Relaxed structures from a DFT study of N on P's site next to O on P's site in GaP (F-43m)

They can include metastable forms and reference structures, such as a clean host or a free molecule. Learned potentials proposed many of the starting structures, and made any amorphous part.

A periodic cell (Ga128NOP126, charge -1), relaxed in HSE06:
256
Lattice="-10.93 10.93 10.93 10.93 -10.93 10.93 10.93 10.93 -10.93" pbc="T T T"
P 12.307 6.841 -6.84
P 9.562 9.552 -6.829
Ga 10.934 5.475 -5.466
Ga 8.19 8.182 -5.456
Ga 10.935 10.923 -5.472
Ga 8.192 13.642 -5.476
Ga 5.478 5.447 -5.446
P 6.849 4.081 -4.067
P 12.318 4.138 -4.103
P 9.558 6.812 -4.076
P 6.811 9.563 -4.113
P 9.564 12.284 -4.103
P 6.805 14.992 -4.122
Ga 5.434 13.641 -2.754
Ga 5.556 2.674 -2.672
Ga 16.383 2.738 -2.734
Ga 10.991 2.764 -2.723
Ga 2.753 5.45 -2.727
Ga 8.214 5.42 -2.677
Ga 13.682 5.494 -2.739
Ga 5.463 8.19 -2.733
Ga 10.937 8.198 -2.742
Ga 8.186 10.923 -2.74
P 1.374 1.369 -1.369
P 17.754 1.372 -1.366
P 4.134 4.075 -1.363
P 15.05 4.136 -1.369
P 1.373 6.825 -1.369
P 6.836 6.829 -1.36
P 12.3 6.842 -1.367
P 4.092 9.56 -1.367
P 9.563 9.564 -1.369
P 6.814 12.287 -1.375
P 4.087 15.015 -1.372
P 1.372 17.758 -1.363
P 6.966 1.328 -1.272
P 12.291 1.439 -1.283
P 9.576 4.04 -1.294
Ga 16.381 0.007 0.004
Ga 10.504 0.369 -0.013
Ga 2.75 2.727 0.002
Ga 13.688 2.781 0.003
Ga 5.493 5.443 0.006
Ga 0.002 5.467 0.003
Ga 10.933 5.465 -0.002
Ga 2.733 8.191 0.007
Ga 8.194 8.2 0.01
Ga -0.002 10.934 0.009
Ga 5.454 10.926 0.005
Ga 8.193 13.649 -0.007
Ga 2.725 13.659 0.006
Ga 0.004 16.394 0.007
Ga 5.464 16.383 -0.015
Ga 8.327 2.615 0.22
P 12.097 -1.213 1.236
P 4.125 1.362 1.361
P 15.018 1.375 1.366
P 20.491 1.358 1.356
N 9.525 1.494 1.432
P 1.373 4.096 1.366
P 6.87 4.093 1.396
P 12.239 4.058 1.37
P -1.363 6.833 1.374
P 4.109 6.82 1.37
P 9.563 6.838 1.372
P 15.008 6.816 1.371
P 1.363 9.56 1.377
P 6.815 9.563 1.382
P -1.37 12.302 1.379
P 4.09 12.292 1.378
P 9.563 12.288 1.37
P 1.374 15.035 1.381
P 6.832 15.023 1.358
P -1.37 17.747 1.382
Ga 8.395 0.22 2.529
Ga 10.736 2.605 2.573
Ga 2.751 0.004 2.717
Ga 13.571 0.001 2.658
Ga 19.124 -0.012 2.727
Ga 0.002 2.72 2.721
Ga 5.47 2.749 2.737
Ga 16.389 2.727 2.728
Ga 13.619 5.436 2.73
Ga -2.737 5.469 2.739
Ga 2.729 5.472 2.741
Ga 10.928 8.203 2.735
Ga 8.189 10.929 2.744
Ga 5.466 13.663 2.734
Ga 2.761 16.419 2.726
Ga 0.006 19.13 2.724
Ga 8.186 5.49 2.757
Ga -0.014 8.207 2.756
Ga 5.436 8.205 2.76
Ga -2.727 10.927 2.76
Ga 2.717 10.932 2.755
Ga -0.001 13.665 2.756
Ga -2.734 16.372 2.763
P 4.158 -1.363 4.042
P 9.567 -1.286 4.013
P 6.895 1.376 4.023
P 12.217 1.378 4.024
P 17.747 -4.102 4.1
P 14.977 -1.354 4.052
P 1.374 1.359 4.092
P 17.754 1.353 4.089
P -1.371 4.077 4.085
P 4.094 4.104 4.105
P 9.555 4.077 4.058
P 15.013 4.092 4.087
P -4.106 6.831 4.104
P 1.357 6.833 4.113
P 6.817 6.85 4.12
P 12.291 6.834 4.099
P -1.376 9.559 4.134
P 4.054 9.559 4.144
P 9.563 9.568 4.11
P -4.085 12.279 4.145
P 1.353 12.29 4.129
P 6.817 12.293 4.113
P 4.106 15.036 4.098
P -1.374 14.993 4.152
Ga 5.481 -5.447 5.445
Ga 2.772 -2.72 5.429
Ga 8.216 -2.677 5.405
Ga 13.655 -2.735 5.447
Ga 5.518 0.01 5.407
Ga 10.93 0.002 5.442
Ga 16.36 -0.009 5.435
Ga 8.192 2.746 5.449
Ga 13.609 2.727 5.413
Ga 10.924 5.444 5.438
Ga 2.735 2.729 5.465
Ga -0.008 5.44 5.451
Ga 5.45 5.474 5.477
Ga 16.379 5.461 5.455
Ga -2.8 8.232 5.516
Ga 2.665 8.206 5.538
Ga 8.191 8.208 5.481
Ga -0.019 10.93 5.523
Ga 5.435 10.935 5.491
Ga 2.73 13.672 5.472
Ga -5.373 10.864 5.565
Ga -2.707 13.582 5.57
P 6.83 -6.824 6.823
P 12.304 -6.826 6.824
P 4.122 -4.078 6.816
P 9.563 -4.07 6.797
P 15.027 -4.102 6.825
P 1.387 -1.37 6.812
P 12.289 -1.368 6.819
P 6.851 -1.349 6.811
P 4.129 1.36 6.801
P 9.564 1.374 6.818
P 14.986 1.358 6.796
P 1.361 4.09 6.832
P 6.826 4.102 6.831
P 12.288 4.096 6.822
P -6.828 6.832 6.832
P -1.419 6.771 6.782
P 9.563 6.819 6.822
P 6.817 9.57 6.847
P 4.079 6.836 6.851
P 1.259 9.541 6.947
P -6.78 12.284 6.862
P 4.055 12.291 6.864
P -3.943 9.646 6.992
P -1.328 12.223 6.99
Ga -5.414 8.231 8.135
Ga 10.936 -8.191 8.195
Ga 8.201 -5.446 8.178
Ga 5.485 -2.715 8.185
Ga 10.932 -2.734 8.192
Ga 2.755 -0.003 8.179
Ga 8.205 0.014 8.193
Ga 13.65 -0.006 8.191
Ga 0 2.719 8.198
Ga 5.458 2.739 8.197
Ga 10.924 2.733 8.194
Ga -2.759 5.418 8.17
Ga 2.695 5.483 8.208
Ga 8.192 5.467 8.2
Ga 13.664 5.464 8.188
Ga 5.443 8.206 8.217
Ga 10.935 8.188 8.192
Ga -8.172 10.929 8.208
Ga 8.195 10.935 8.203
Ga -0.213 8.13 8.258
Ga 2.656 10.947 8.267
Ga -2.09 10.885 8.92
O -1.619 8.949 9.273
P -4.126 6.788 9.515
P 9.564 -6.819 9.554
P 6.846 -4.08 9.559
P 4.111 -1.363 9.562
P 9.568 -1.36 9.563
P 1.381 1.356 9.558
P 6.83 1.373 9.566
P 12.29 1.365 9.564
P -1.372 4.08 9.558
P 4.08 4.107 9.565
P 9.562 4.101 9.569
P 1.302 6.849 9.571
P 6.82 6.832 9.569
P -6.798 9.558 9.557
P 4.071 9.576 9.577
P 9.562 9.554 9.562
Ga -2.634 8.157 10.708
Ga 8.195 -8.19 10.925
Ga 5.479 -5.443 10.93
Ga 2.737 -2.729 10.932
Ga 8.205 -2.722 10.938
Ga 0.008 -0.005 10.932
Ga 5.476 -0.002 10.94
Ga 2.743 2.719 10.939
Ga 8.19 2.741 10.941
Ga 0.004 5.433 10.938
Ga 5.432 5.486 10.94
Ga -8.173 8.205 10.915
Ga 8.194 8.188 10.938
Ga 2.621 8.28 10.93
Ga -5.419 10.93 10.918
P -1.35 6.856 12.238
P -3.905 9.616 12.173
P 6.83 -6.827 12.296
P 1.379 -1.36 12.309
P 6.832 -1.371 12.312
P 4.115 1.362 12.314
P 1.374 4.079 12.304
P 6.814 4.108 12.307
P -6.786 6.859 12.285
P 4.035 6.874 12.276
P -9.553 9.563 12.287
P 6.821 9.558 12.293
Ga -2.719 5.487 13.619
Ga -5.34 8.252 13.579
Ga 0.005 8.252 13.604
Ga 5.449 -2.745 13.674
Ga 2.758 -0.007 13.691
Ga 0.009 2.72 13.673
Ga 5.484 2.721 13.697
Ga 2.73 5.47 13.664
Ga 5.437 8.196 13.655
P 1.384 1.364 15.049
P -1.365 4.11 15.009
P 4.103 4.1 15.037
P -4.072 6.849 15
P 1.349 6.855 14.994
P 4.131 -1.362 15.067
Ga 2.741 -2.737 16.395
Ga 0.008 -0.001 16.407
Ga -2.732 2.741 16.387
Ga 2.768 2.72 16.424
Ga 0.005 5.478 16.376
P 1.377 -1.368 17.77
P -1.367 1.372 17.761
Ga 0.005 -0.004 21.85

A periodic cell (Ga128NOP126, charge -1), relaxed in DD-r2SCAN (10.7% exact exchange):
256
Lattice="-10.888 10.888 10.888 10.888 -10.888 10.888 10.888 10.888 -10.888" pbc="T T T"
P 12.259 6.816 -6.815
P 9.524 9.516 -6.805
Ga 10.892 10.882 -5.453
Ga 8.16 13.59 -5.457
Ga 5.457 5.427 -5.426
Ga 10.891 5.455 -5.448
Ga 8.158 8.152 -5.437
P 6.822 4.066 -4.053
P 12.27 4.124 -4.09
P 9.521 6.787 -4.063
P 6.784 9.527 -4.099
P 9.526 12.237 -4.089
P 6.778 14.935 -4.108
Ga 5.535 2.664 -2.663
Ga 16.319 2.729 -2.725
Ga 10.948 2.757 -2.716
Ga 2.742 5.429 -2.718
Ga 8.181 5.401 -2.669
Ga 13.629 5.475 -2.73
Ga 5.44 8.16 -2.724
Ga 10.894 8.168 -2.733
Ga 8.153 10.882 -2.732
Ga 5.412 13.589 -2.745
P 1.368 1.365 -1.366
P 17.685 1.367 -1.362
P 4.118 4.059 -1.359
P 14.992 4.121 -1.366
P 1.367 6.799 -1.365
P 6.809 6.804 -1.357
P 12.252 6.817 -1.363
P 4.076 9.524 -1.364
P 9.525 9.528 -1.366
P 6.786 12.24 -1.371
P 4.07 14.957 -1.368
P 1.366 17.69 -1.36
P 6.94 1.323 -1.269
P 12.243 1.437 -1.28
P 9.539 4.028 -1.291
Ga 16.317 0.007 0.002
Ga 10.467 0.365 -0.018
Ga 2.738 2.718 0.001
Ga 13.636 2.771 0.002
Ga 0.001 5.446 0.002
Ga 5.47 5.423 0.005
Ga 10.891 5.446 -0.004
Ga 2.721 8.161 0.005
Ga 8.161 8.17 0.009
Ga -0.003 10.892 0.008
Ga 5.432 10.885 0.004
Ga 2.713 13.606 0.004
Ga 8.16 13.597 -0.008
Ga 0.003 16.332 0.005
Ga 5.441 16.32 -0.016
Ga 8.292 2.609 0.216
P 12.049 -1.21 1.229
P 20.412 1.353 1.348
P 4.108 1.357 1.355
P 14.96 1.37 1.359
N 9.489 1.489 1.422
P 12.192 4.045 1.362
P 1.366 4.081 1.359
P 6.841 4.08 1.39
P -1.359 6.808 1.367
P 4.092 6.795 1.363
P 9.526 6.813 1.365
P 14.95 6.791 1.364
P 1.356 9.524 1.37
P 6.788 9.527 1.376
P 4.073 12.245 1.371
P 9.525 12.242 1.364
P -1.366 12.255 1.372
P 1.368 14.978 1.374
P 6.804 14.965 1.352
P -1.365 17.679 1.375
Ga 8.361 0.218 2.518
Ga 13.518 0.002 2.646
Ga 10.696 2.597 2.562
Ga 2.739 0.005 2.705
Ga 19.05 -0.011 2.715
Ga 0.002 2.71 2.709
Ga 5.448 2.739 2.725
Ga 16.325 2.718 2.716
Ga -2.728 5.448 2.727
Ga 13.566 5.416 2.718
Ga 2.717 5.452 2.729
Ga 8.154 5.471 2.745
Ga -0.015 8.176 2.744
Ga 5.414 8.174 2.748
Ga 10.886 8.172 2.723
Ga -2.718 10.886 2.748
Ga 2.705 10.891 2.743
Ga 8.157 10.887 2.732
Ga -0.001 13.613 2.744
Ga 5.444 13.611 2.722
Ga 2.749 16.356 2.714
Ga 0.005 19.057 2.712
Ga -2.724 16.309 2.751
P 4.141 -1.357 4.025
P 9.53 -1.282 3.996
P 14.918 -1.348 4.034
P 6.868 1.372 4.006
P 12.169 1.373 4.007
P 9.517 4.062 4.041
P 17.685 1.348 4.071
P 1.368 1.354 4.075
P -1.367 4.062 4.067
P 4.078 4.089 4.087
P 14.955 4.077 4.07
P 1.35 6.807 4.096
P 6.789 6.825 4.103
P 12.243 6.808 4.082
P -1.371 9.523 4.116
P 4.037 9.524 4.127
P 9.525 9.532 4.092
P -4.07 12.233 4.128
P 1.347 12.244 4.112
P 6.79 12.246 4.096
P -1.37 14.936 4.135
P 4.09 14.979 4.08
Ga 2.76 -2.709 5.406
Ga 8.184 -2.667 5.383
Ga 13.602 -2.724 5.424
Ga 5.496 0.01 5.385
Ga 10.887 0.002 5.42
Ga 16.296 -0.008 5.412
Ga 2.724 2.719 5.443
Ga 8.16 2.736 5.427
Ga 13.557 2.717 5.39
Ga -0.009 5.419 5.428
Ga 10.881 5.424 5.415
Ga 16.315 5.441 5.433
Ga 2.719 13.621 5.449
Ga 5.428 5.454 5.455
Ga -2.789 8.2 5.493
Ga 2.653 8.175 5.516
Ga 8.158 8.177 5.459
Ga -5.353 10.824 5.542
Ga -0.021 10.89 5.5
Ga 5.413 10.894 5.469
Ga -2.697 13.53 5.548
P 6.803 -6.797 6.795
P 4.106 -4.061 6.789
P 9.526 -4.054 6.769
P 14.969 -4.085 6.797
P 1.381 -1.364 6.784
P 12.241 -1.362 6.792
P 6.824 -1.343 6.784
P 4.112 1.355 6.773
P 9.526 1.369 6.79
P 14.928 1.354 6.768
P 1.355 4.075 6.804
P 6.799 4.087 6.803
P 12.24 4.081 6.794
P -1.413 6.745 6.754
P -6.802 6.806 6.804
P 4.063 6.811 6.823
P 9.525 6.794 6.794
P 6.79 9.534 6.82
P -6.754 12.237 6.834
P 4.038 12.245 6.836
P 1.253 9.507 6.919
P -3.93 9.607 6.963
P -1.324 12.177 6.963
Ga 8.169 -5.424 8.145
Ga 2.743 -0.002 8.146
Ga -2.749 5.398 8.137
Ga -5.395 8.199 8.104
Ga 10.894 -8.159 8.162
Ga 5.463 -2.703 8.152
Ga 10.889 -2.723 8.159
Ga 8.173 0.014 8.16
Ga 13.597 -0.005 8.158
Ga 0 2.709 8.165
Ga 5.436 2.729 8.163
Ga 10.881 2.723 8.161
Ga 8.16 5.446 8.167
Ga 13.61 5.443 8.154
Ga 2.684 5.462 8.175
Ga -0.211 8.099 8.224
Ga 5.421 8.176 8.184
Ga 10.892 8.157 8.159
Ga -8.141 10.887 8.174
Ga 2.645 10.907 8.234
Ga 8.162 10.893 8.17
Ga -2.076 10.839 8.891
O -1.619 8.908 9.233
P 9.526 -6.792 9.516
P 6.819 -4.064 9.521
P 4.095 -1.357 9.524
P 9.531 -1.355 9.525
P 1.375 1.352 9.519
P 6.803 1.368 9.528
P 12.242 1.36 9.526
P -1.368 4.065 9.519
P 4.063 4.092 9.526
P 9.524 4.086 9.53
P -4.112 6.761 9.478
P 1.296 6.822 9.533
P 6.793 6.806 9.531
P -6.773 9.523 9.519
P 4.054 9.54 9.538
P 9.525 9.517 9.523
Ga -2.628 8.123 10.667
Ga 8.163 -8.158 10.881
Ga 5.457 -5.421 10.887
Ga 2.725 -2.717 10.888
Ga 8.173 -2.711 10.894
Ga 0.007 -0.004 10.888
Ga 5.454 -0.001 10.896
Ga 2.732 2.709 10.895
Ga 8.158 2.731 10.897
Ga 0.003 5.412 10.894
Ga 5.41 5.465 10.896
Ga -8.143 8.174 10.871
Ga 2.61 8.248 10.885
Ga 8.162 8.157 10.894
Ga -5.399 10.889 10.874
P -3.893 9.579 12.125
P 6.803 -6.8 12.247
P -6.762 6.833 12.236
P -1.346 6.829 12.19
P 4.019 6.848 12.228
P -9.518 9.528 12.238
P 6.794 9.521 12.244
P 1.373 -1.354 12.26
P 6.805 -1.365 12.263
P 4.098 1.357 12.265
P 1.368 4.064 12.255
P 6.787 4.093 12.258
Ga -5.322 8.22 13.526
Ga 0.003 8.22 13.55
Ga 5.428 -2.733 13.62
Ga 2.747 -0.006 13.637
Ga 0.008 2.71 13.619
Ga 5.462 2.711 13.643
Ga 2.719 5.449 13.61
Ga -2.71 5.465 13.566
Ga 5.416 8.165 13.6
P -1.361 4.094 14.95
P -4.057 6.823 14.941
P 1.343 6.829 14.935
P 6.798 -4.083 14.975
P 4.114 -1.356 15.008
P 1.378 1.359 14.99
P 4.086 4.085 14.978
P 6.79 6.802 14.971
Ga 2.729 -2.726 16.331
Ga 0.007 -0.001 16.343
Ga -2.722 2.731 16.322
Ga -5.429 5.463 16.311
Ga 0.004 5.457 16.312
Ga 2.756 2.711 16.359
P 1.371 -1.362 17.7
P -1.362 1.368 17.692
P 1.368 4.089 17.685
Ga 0.005 -0.003 21.764

A periodic cell (Ga128NOP126, charge -1), relaxed in r2SCAN:
256
Lattice="-10.9039 10.9039 10.9039 10.9039 -10.9039 10.9039 10.9039 10.9039 -10.9039" pbc="T T T"
P 12.277 6.827 -6.826
P 9.538 9.53 -6.815
Ga 10.908 5.464 -5.456
Ga 8.171 13.609 -5.465
Ga 5.464 5.436 -5.435
Ga 8.17 8.164 -5.445
P 6.831 4.073 -4.059
P 12.288 4.13 -4.096
P 9.535 6.798 -4.069
P 6.794 9.541 -4.105
P 9.54 12.255 -4.095
P 6.789 14.957 -4.113
Ga 5.54 2.672 -2.666
Ga 16.343 2.733 -2.729
Ga 10.963 2.761 -2.72
Ga 2.744 5.439 -2.722
Ga 8.192 5.41 -2.674
Ga 13.649 5.483 -2.733
Ga 5.448 8.172 -2.728
Ga 10.91 8.18 -2.737
Ga 8.166 10.898 -2.735
Ga 5.42 13.609 -2.749
P 1.37 1.367 -1.367
P 17.711 1.37 -1.364
P 4.121 4.068 -1.36
P 15.012 4.125 -1.367
P 1.368 6.81 -1.367
P 6.819 6.815 -1.359
P 12.27 6.827 -1.365
P 4.082 9.538 -1.366
P 9.54 9.542 -1.367
P 6.797 12.258 -1.373
P 4.076 14.979 -1.37
P 1.369 17.716 -1.362
P 6.945 1.329 -1.272
P 12.256 1.434 -1.284
P 9.552 4.034 -1.295
Ga 16.341 0.007 0.002
Ga 10.468 0.354 -0.032
Ga 2.742 2.722 0.001
Ga 13.651 2.772 0
Ga 5.478 5.433 0.005
Ga 0.001 5.455 0.002
Ga 10.906 5.454 -0.004
Ga 2.725 8.173 0.005
Ga 8.173 8.182 0.009
Ga -0.003 10.908 0.007
Ga 5.44 10.901 0.004
Ga 2.717 13.626 0.004
Ga 8.172 13.616 -0.008
Ga 5.448 16.342 -0.015
Ga 0.003 16.356 0.005
Ga 8.302 2.615 0.214
P 12.065 -1.213 1.228
P 4.113 1.36 1.357
P 14.98 1.372 1.36
P 20.441 1.355 1.35
N 9.499 1.489 1.42
P 12.209 4.049 1.363
P 1.368 4.088 1.362
P 6.85 4.087 1.392
P -1.361 6.818 1.369
P 4.097 6.806 1.366
P 9.54 6.823 1.367
P 14.972 6.802 1.367
P 1.358 9.539 1.372
P 6.798 9.541 1.378
P -1.367 12.273 1.374
P 4.079 12.263 1.373
P 9.54 12.259 1.366
P 1.37 15 1.375
P 6.815 14.987 1.354
P -1.367 17.706 1.376
Ga 8.371 0.216 2.522
Ga 13.536 0.001 2.647
Ga 10.711 2.599 2.564
Ga 2.743 0.005 2.71
Ga 19.077 -0.011 2.719
Ga 0.001 2.714 2.712
Ga 5.456 2.743 2.729
Ga 16.348 2.721 2.72
Ga 13.586 5.423 2.721
Ga -2.732 5.457 2.732
Ga 2.721 5.46 2.733
Ga 8.166 5.479 2.749
Ga -0.014 8.188 2.747
Ga 10.902 8.184 2.728
Ga 2.71 10.907 2.746
Ga 8.169 10.903 2.736
Ga -0.001 13.633 2.747
Ga 5.452 13.63 2.726
Ga 2.753 16.38 2.718
Ga 0.005 19.086 2.716
Ga 5.422 8.186 2.752
Ga -2.721 10.902 2.752
Ga -2.728 16.335 2.754
P 4.147 -1.359 4.031
P 14.939 -1.35 4.039
P 9.544 -1.284 4.002
P 6.877 1.374 4.012
P 12.187 1.374 4.012
P 9.532 4.068 4.046
P 1.369 1.357 4.081
P 17.71 1.35 4.077
P -1.369 4.067 4.073
P 4.084 4.095 4.093
P 14.977 4.083 4.076
P -4.095 6.817 4.096
P 1.352 6.817 4.102
P 6.8 6.835 4.109
P 12.262 6.818 4.088
P -1.372 9.538 4.122
P 4.043 9.538 4.133
P 9.539 9.546 4.099
P -4.075 12.252 4.133
P 1.349 12.263 4.117
P 6.8 12.264 4.102
P -1.371 14.961 4.138
P 4.096 15.001 4.086
Ga 5.467 -5.433 5.431
Ga 2.764 -2.712 5.415
Ga 8.196 -2.671 5.391
Ga 13.622 -2.727 5.432
Ga 0.004 -0.006 5.443
Ga 5.503 0.01 5.393
Ga 10.903 0.002 5.428
Ga 16.319 -0.008 5.42
Ga 8.172 2.74 5.434
Ga 13.576 2.721 5.398
Ga -0.008 5.426 5.435
Ga 10.897 5.432 5.423
Ga 16.34 5.449 5.441
Ga 2.728 2.723 5.45
Ga 5.437 5.462 5.463
Ga -2.787 8.212 5.503
Ga 2.657 8.187 5.524
Ga 8.17 8.189 5.467
Ga -0.019 10.907 5.506
Ga 5.421 10.91 5.477
Ga 2.723 13.641 5.457
Ga -5.356 10.844 5.554
Ga -2.701 13.555 5.552
P 6.813 -6.807 6.806
P 12.274 -6.809 6.807
P 4.111 -4.067 6.799
P 9.54 -4.061 6.779
P 14.99 -4.09 6.807
P 1.383 -1.366 6.794
P 12.259 -1.364 6.801
P 6.834 -1.345 6.794
P 4.119 1.357 6.783
P 9.54 1.371 6.8
P 14.949 1.356 6.778
P 1.358 4.08 6.814
P 6.809 4.093 6.813
P 12.258 4.088 6.804
P -6.81 6.818 6.815
P -1.413 6.753 6.765
P 4.069 6.821 6.833
P 9.539 6.804 6.804
P 6.8 9.548 6.83
P -6.764 12.256 6.845
P 4.045 12.263 6.845
P 1.255 9.521 6.928
P -3.928 9.622 6.981
P -1.326 12.2 6.966
Ga -2.752 5.405 8.15
Ga -5.401 8.211 8.122
Ga 10.909 -8.17 8.174
Ga 8.18 -5.432 8.158
Ga 5.471 -2.707 8.164
Ga 10.904 -2.726 8.171
Ga 2.748 -0.002 8.159
Ga 8.185 0.014 8.172
Ga 13.617 -0.005 8.17
Ga 0 2.712 8.177
Ga 5.445 2.733 8.175
Ga 10.897 2.728 8.173
Ga 2.69 5.468 8.186
Ga 8.172 5.454 8.179
Ga 13.631 5.452 8.167
Ga -0.205 8.107 8.236
Ga 5.429 8.188 8.196
Ga 10.908 8.169 8.171
Ga -8.154 10.903 8.187
Ga 2.649 10.922 8.245
Ga 8.174 10.91 8.182
Ga -2.108 10.846 8.873
O -1.615 8.917 9.251
P 9.54 -6.802 9.53
P 6.828 -4.07 9.535
P 4.101 -1.359 9.538
P 9.544 -1.357 9.539
P 1.378 1.353 9.534
P 6.813 1.37 9.542
P 12.26 1.362 9.54
P -1.369 4.07 9.534
P 4.07 4.097 9.541
P 9.538 4.092 9.544
P -4.117 6.769 9.494
P 1.302 6.829 9.548
P 6.803 6.816 9.545
P -6.783 9.537 9.533
P 9.539 9.532 9.537
P 4.06 9.553 9.552
Ga -2.63 8.132 10.689
Ga 8.174 -8.169 10.898
Ga 5.464 -5.43 10.903
Ga 2.73 -2.721 10.905
Ga 8.185 -2.716 10.91
Ga 0.008 -0.004 10.905
Ga 5.463 -0.001 10.912
Ga 2.736 2.712 10.912
Ga 8.17 2.735 10.913
Ga 0.004 5.419 10.91
Ga 5.419 5.473 10.912
Ga -8.156 8.186 10.888
Ga 8.174 8.17 10.91
Ga 2.615 8.259 10.902
Ga -5.408 10.906 10.89
P -3.9 9.592 12.143
P -1.347 6.836 12.211
P 4.026 6.857 12.246
P 6.813 -6.81 12.266
P 1.377 -1.356 12.28
P 6.815 -1.367 12.281
P 4.105 1.359 12.284
P 1.371 4.069 12.274
P 6.797 4.099 12.276
P -6.772 6.843 12.254
P -9.532 9.542 12.256
P 6.804 9.536 12.262
Ga -5.33 8.232 13.546
Ga 5.437 -2.737 13.641
Ga 0.008 2.713 13.64
Ga -2.714 5.472 13.587
Ga 2.723 5.457 13.63
Ga 0.005 8.232 13.57
Ga 5.424 8.177 13.621
Ga 2.753 -0.006 13.66
Ga 5.47 2.715 13.662
P 4.125 -1.357 15.034
P 1.38 1.361 15.013
P -1.363 4.099 14.973
P 4.093 4.091 15
P -4.063 6.833 14.963
P 1.345 6.839 14.958
P 6.8 6.813 14.993
Ga -2.727 2.735 16.347
Ga 0.004 5.465 16.336
Ga 2.735 -2.73 16.355
Ga 0.008 -0.001 16.367
Ga 2.76 2.715 16.383
P 1.373 -1.364 17.726
P -1.364 1.37 17.718
Ga 0.004 -0.003 21.796
